Relaxed structures: CdTe/CdS0.0625Se0.0625Te0.875 on CdTe(001)

Each layer is strained to the substrate's lattice, and an alloy is one quasirandom cell.

Bulk CdS0.0625Se0.0625Te0.875, strained in its (001) plane (16 Cd, 1 S, 1 Se and 14 Te atoms), relaxed in r2SCAN+rVV10:
32
Lattice="9.232 0 0 0 9.232 0 0 0 12.7165" pbc="T T T"
Cd 0.015 4.623 0.83
Cd 4.604 4.613 0.802
Cd 4.454 0 0.943
Cd 0.166 9.223 0.964
Te 2.324 4.631 2.445
Te 6.911 4.64 2.416
S 2.324 9.209 2.418
Te 6.912 9.211 2.385
Cd 2.319 2.143 3.837
Cd 2.396 7.08 3.918
Cd 6.919 2.296 3.971
Cd 6.823 6.942 4.054
Te 0.038 2.286 5.512
Te 4.582 2.286 5.528
Te 0.029 6.949 5.498
Se 4.576 6.949 5.508
Cd 4.602 4.716 7.02
Cd 0.012 4.625 7.104
Cd 4.617 9.134 7.056
Cd 9.228 9.227 7.146
Te 2.33 4.631 8.704
Te 6.903 4.631 8.711
Te 2.33 9.218 8.712
Te 6.9 9.218 8.718
Cd 2.316 2.311 10.312
Cd 6.917 2.296 10.35
Cd 2.306 6.921 10.336
Cd 6.927 6.937 10.374
Te 0.024 2.273 11.974
Te 4.594 2.27 11.969
Te 0.024 6.96 11.978
Te 4.594 6.96 11.973

A superlattice of the two layers (48 Cd, 2 S, 2 Se and 44 Te atoms), relaxed in r2SCAN:
96
Lattice="9.232 0 0 0 9.232 0 0 0 38.6587" pbc="T T T"
Cd 4.573 4.718 0.692
Cd 0.04 4.63 0.781
Cd 4.61 9.132 0.766
Cd -0.001 9.225 0.867
Te 6.899 4.639 2.344
Te 2.333 4.638 2.425
Te 2.332 9.216 2.45
Te 6.893 9.214 2.436
Cd 2.329 2.317 4.046
Cd 6.895 2.34 4.007
Cd 2.308 6.921 4.09
Cd 6.921 6.896 4.056
Te 9.219 2.315 5.647
Te 4.623 2.316 5.697
Te 4.624 6.919 5.711
Te 9.222 6.919 5.702
Cd 4.618 0.005 7.334
Cd 9.229 0.019 7.311
Cd -0.001 4.599 7.321
Cd 4.615 4.614 7.345
Te 2.301 0.003 8.968
Te 6.929 0.005 8.966
Te 2.301 4.612 8.97
Te 6.93 4.612 8.967
Cd 2.308 2.309 10.615
Cd 6.924 2.308 10.606
Cd 2.307 6.921 10.609
Cd 6.925 6.924 10.597
Te 4.622 2.317 12.247
Te 9.226 2.317 12.245
Te 4.623 6.913 12.246
Te 9.225 6.913 12.244
Cd 4.62 0.001 13.868
Cd 4.646 4.613 13.907
Cd 9.204 4.615 13.9
Cd 9.229 9.231 13.861
Te 2.304 0.006 15.488
Te 6.929 0.004 15.507
Te 2.305 4.609 15.502
Te 6.929 4.607 15.592
Cd 2.291 2.305 17.136
Cd 2.305 6.925 17.11
Cd 6.945 2.263 17.21
Cd 6.928 6.964 17.185
Te 0.035 2.265 18.842
Te 4.586 2.261 18.784
Te 0.034 6.964 18.788
Te 4.584 6.965 18.773
Cd 4.603 4.615 20.327
Cd 0.019 4.639 20.381
Cd 0.175 9.201 20.53
Cd 4.447 9.226 20.487
Te 6.907 9.205 21.937
Te 2.334 4.633 21.996
Te 6.905 4.645 21.961
S 2.331 9.203 21.989
Cd 2.322 2.146 23.404
Cd 6.918 2.297 23.519
Cd 2.399 7.07 23.491
Cd 6.821 6.941 23.616
Te 0.034 2.286 25.076
Te 4.588 2.287 25.096
Te 0.027 6.948 25.071
Se 4.58 6.947 25.088
Cd 4.605 4.713 26.602
Cd 4.618 9.138 26.638
Cd 0.012 4.623 26.679
Cd 9.229 9.229 26.723
Te 2.329 4.629 28.288
Te 6.906 4.628 28.297
Te 2.329 9.221 28.3
Te 6.903 9.219 28.307
Cd 2.315 2.314 29.907
Cd 6.919 2.297 29.946
Cd 2.307 6.92 29.927
Cd 6.927 6.934 29.963
Te 0.024 2.277 31.578
Te 4.595 2.275 31.569
Te 0.023 6.955 31.576
Te 4.596 6.956 31.572
Cd 4.606 4.613 33.133
Cd 0.015 4.625 33.162
Cd 4.458 0.001 33.259
Cd 0.165 9.22 33.281
S 2.325 9.21 34.738
Te 6.913 9.214 34.715
Te 2.325 4.631 34.78
Te 6.911 4.641 34.759
Cd 2.317 2.137 36.175
Cd 2.393 7.086 36.25
Cd 6.92 2.293 36.316
Cd 6.82 6.95 36.396
Te 0.032 6.964 37.844
Te 0.042 2.276 37.865
Te 4.576 2.276 37.874
Se 4.568 6.958 37.851
